Relaxed structures: I4/mmm In(101) on Imm2 Cu2GeTe3(010)

8 cells of In(101) on 3 of Cu2GeTe3(010), with [1-3-1] along [001]; the film is strained by +2.6% and −3.4% in the plane and +1.1% along its normal. The learned potential PET-MAD placed the film on the substrate, for up to three pairs of terminations. DFT then relaxed up to 6 Å on each side of the interface, with the rest of the substrate held and the rest of the film rigid, and the same atoms of each slab alone.

The interface (Cu12Ge6In40Te18), relaxed in r2SCAN+rVV10:
76
Lattice="0 5.8861 0 -12.8396 0 0 0 0 38.4" pbc="T T F"
Te -10.706 4.366 7.137
Te -6.427 4.366 7.137
Te -2.147 4.366 7.137
Cu -8.565 5.487 7.817
Cu -4.285 5.487 7.817
Cu -0.005 5.487 7.817
Te -8.562 1.495 9.437
Te -4.283 1.495 9.437
Te -0.003 1.495 9.437
Ge -10.703 3.132 9.391
Ge -6.423 3.132 9.391
Ge -2.143 3.132 9.391
Cu -12.837 0.016 11.517
Cu -8.558 0.016 11.517
Cu -4.278 0.016 11.517
Te -10.698 4.535 11.592
Te -6.418 4.535 11.592
Te -2.139 4.535 11.592
Te -8.561 1.591 13.512
Te -4.273 1.589 13.515
Te 0 1.615 13.458
Cu -6.416 2.944 13.604
Cu -10.689 2.951 13.607
Cu -2.148 2.956 13.613
Ge 0.001 0.106 15.55
Ge -8.601 0.172 15.7
Ge -4.232 0.172 15.706
Te -6.416 4.466 15.674
Te -10.745 4.335 15.757
Te -2.089 4.331 15.771
Cu -6.416 2.937 17.659
Te -12.829 1.419 17.829
Te -8.61 1.717 17.883
Te -4.218 1.721 17.887
Cu -10.833 3.073 18.04
Cu -1.988 3.07 18.07
In -12.822 4.572 19.357
In -6.424 3.669 20.231
In -9.859 3.937 20.403
In -2.972 4.026 20.389
In -8.041 0.574 20.641
In -4.885 0.597 20.636
In -1.649 1.12 20.824
In -11.231 1.067 20.873
In -4.82 2.924 23.049
In -8.007 2.925 23.072
In -11.237 2.982 23.294
In -1.601 2.966 23.295
In -0.029 5.732 23.351
In -9.646 5.845 23.432
In -3.232 5.837 23.404
In -6.439 5.864 23.478
In -9.647 2.076 26.039
In -6.437 2.076 26.039
In -3.228 2.076 26.039
In -0.018 2.076 26.039
In -11.252 5.019 26.039
In -8.042 5.019 26.039
In -4.832 5.019 26.039
In -1.623 5.019 26.039
In -11.232 1.073 28.687
In -8.022 1.073 28.687
In -4.812 1.073 28.687
In -1.602 1.073 28.687
In -12.836 4.016 28.687
In -9.627 4.016 28.687
In -6.417 4.016 28.687
In -3.207 4.016 28.687
In -12.819 0.066 31.397
In -9.609 0.066 31.397
In -6.399 0.066 31.397
In -3.189 0.066 31.397
In -11.214 3.009 31.397
In -8.004 3.009 31.397
In -4.794 3.009 31.397
In -1.584 3.009 31.397

The strained slab of I4/mmm In(101) alone (In40), relaxed in r2SCAN+rVV10:
40
Lattice="0 5.8861 0 -12.8396 0 0 0 0 24" pbc="T T F"
In -11.237 0.897 6.514
In -8.027 0.901 6.515
In -4.817 0.901 6.516
In -1.607 0.9 6.513
In -9.63 3.842 6.516
In -6.42 3.844 6.516
In -3.21 3.846 6.513
In 0 3.841 6.513
In -11.238 2.68 9.298
In -8.028 2.682 9.299
In -4.817 2.682 9.299
In -1.608 2.679 9.298
In -9.635 5.624 9.3
In -6.425 5.626 9.299
In -3.214 5.623 9.299
In -0.005 5.622 9.298
In -9.637 1.669 12.003
In -6.427 1.669 12.003
In -3.217 1.669 12.003
In -0.007 1.669 12.003
In -11.242 4.612 12.003
In -8.032 4.612 12.003
In -4.822 4.612 12.003
In -1.612 4.612 12.003
In -11.221 0.665 14.652
In -8.011 0.665 14.652
In -4.801 0.665 14.652
In -1.591 0.665 14.652
In -12.826 3.608 14.652
In -9.616 3.608 14.652
In -6.406 3.608 14.652
In -3.196 3.608 14.652
In -11.203 2.601 17.362
In -7.994 2.601 17.362
In -4.784 2.601 17.362
In -1.574 2.601 17.362
In -12.808 5.544 17.362
In -9.598 5.544 17.362
In -6.389 5.544 17.362
In -3.179 5.544 17.362
